Relaxed structures: RbNa2CuS2

In RbNa2CuS2, every Na atom was replaced by Li or Ag. Each began in the structure of RbNa2CuS2, and the atoms and the lattice relaxed within its symmetry.

RbNa2CuS2 (I4/mmm), relaxed in PBEsol+D3(BJ) (GPAW):
{"group": "I4/mmm", "cell": {"a": 4.707, "c": 13.707}, "sites": [["Cu", "2b", 0, 0, 0.5], ["Na", "4d", 0, 0.5, 0.25], ["Rb", "2a", 0, 0, 0], ["S", "4e", 0, 0, 0.3477]]}

RbNa2CuS2 (I4/mmm), relaxed in optB88-vdW (CP2K):
{"group": "I4/mmm", "cell": {"a": 4.865, "c": 13.891}, "sites": [["Cu", "2b", 0, 0, 0.5], ["Na", "4d", 0, 0.5, 0.25], ["Rb", "2a", 0, 0, 0], ["S", "4e", 0, 0, 0.3462]]}

RbLi2CuS2 (I4/mmm), relaxed in PBEsol (our DFT code):
{"group": "I4/mmm", "cell": {"a": 4.489, "c": 12.699}, "sites": [["Cu", "2b", 0, 0, 0.5], ["Li", "4d", 0, 0.5, 0.25], ["Rb", "2a", 0, 0, 0], ["S", "4e", 0, 0, 0.335]]}

RbLi2CuS2 (I4/mmm), relaxed in r2SCAN (our DFT code):
{"group": "I4/mmm", "cell": {"a": 4.512, "c": 12.848}, "sites": [["Cu", "2b", 0, 0, 0.5], ["Li", "4d", 0, 0.5, 0.25], ["Rb", "2a", 0, 0, 0], ["S", "4e", 0, 0, 0.3362]]}

RbLi2CuS2 (I4/mmm), relaxed in optB88-vdW (CP2K):
{"group": "I4/mmm", "cell": {"a": 4.53, "c": 12.886}, "sites": [["Cu", "2b", 0, 0, 0.5], ["Li", "4d", 0, 0.5, 0.25], ["Rb", "2a", 0, 0, 0], ["S", "4e", 0, 0, 0.334]]}

RbAg2CuS2 (I4/mmm), unstable to distortion according to a learned potential, relaxed in PBEsol (our DFT code):
{"group": "I4/mmm", "cell": {"a": 4.598, "c": 13.198}, "sites": [["Ag", "4d", 0, 0.5, 0.25], ["Cu", "2b", 0, 0, 0.5], ["Rb", "2a", 0, 0, 0], ["S", "4e", 0, 0, 0.3418]]}

RbAg2CuS2 (I4/mmm), unstable to distortion according to a learned potential, relaxed in r2SCAN (our DFT code):
{"group": "I4/mmm", "cell": {"a": 4.662, "c": 13.375}, "sites": [["Ag", "4d", 0, 0.5, 0.25], ["Cu", "2b", 0, 0, 0.5], ["Rb", "2a", 0, 0, 0], ["S", "4e", 0, 0, 0.3435]]}

RbAg2CuS2 (I4/mmm), unstable to distortion according to a learned potential, relaxed in PBEsol+D3(BJ) (GPAW):
{"group": "I4/mmm", "cell": {"a": 4.452, "c": 13.411}, "sites": [["Ag", "4d", 0, 0.5, 0.25], ["Cu", "2b", 0, 0, 0.5], ["Rb", "2a", 0, 0, 0], ["S", "4e", 0, 0, 0.345]]}

RbAg2CuS2 (I4/mmm), unstable to distortion according to a learned potential, relaxed in optB88-vdW (CP2K):
{"group": "I4/mmm", "cell": {"a": 4.742, "c": 13.366}, "sites": [["Ag", "4d", 0, 0.5, 0.25], ["Cu", "2b", 0, 0, 0.5], ["Rb", "2a", 0, 0, 0], ["S", "4e", 0, 0, 0.3408]]}

RbAg2CuS2 (I4/mmm), held on the lattice of RbNa2CuS2, relaxed in HSE06 (our DFT code):
{"group": "I4/mmm", "cell": {"a": 4.869, "c": 13.863}, "sites": [["Ag", "4d", 0, 0.5, 0.25], ["Cu", "2b", 0, 0, 0.5], ["Rb", "2a", 0, 0, 0], ["S", "4e", 0, 0, 0.3444]]}

RbAg2CuS2 (I4/mmm), held on the lattice of RbNa2CuS2, relaxed in PBEsol (our DFT code):
{"group": "I4/mmm", "cell": {"a": 4.833, "c": 13.716}, "sites": [["Ag", "4d", 0, 0.5, 0.25], ["Cu", "2b", 0, 0, 0.5], ["Rb", "2a", 0, 0, 0], ["S", "4e", 0, 0, 0.3432]]}

RbAg2CuS2 (I4/mmm), held on the lattice of RbNa2CuS2, relaxed in r2SCAN (our DFT code):
{"group": "I4/mmm", "cell": {"a": 4.841, "c": 13.806}, "sites": [["Ag", "4d", 0, 0.5, 0.25], ["Cu", "2b", 0, 0, 0.5], ["Rb", "2a", 0, 0, 0], ["S", "4e", 0, 0, 0.345]]}

RbAg2CuS2 (I4/mmm), held on the lattice of RbNa2CuS2, relaxed in optB88-vdW (CP2K):
{"group": "I4/mmm", "cell": {"a": 4.865, "c": 13.891}, "sites": [["Ag", "4d", 0, 0.5, 0.25], ["Cu", "2b", 0, 0, 0.5], ["Rb", "2a", 0, 0, 0], ["S", "4e", 0, 0, 0.3436]]}
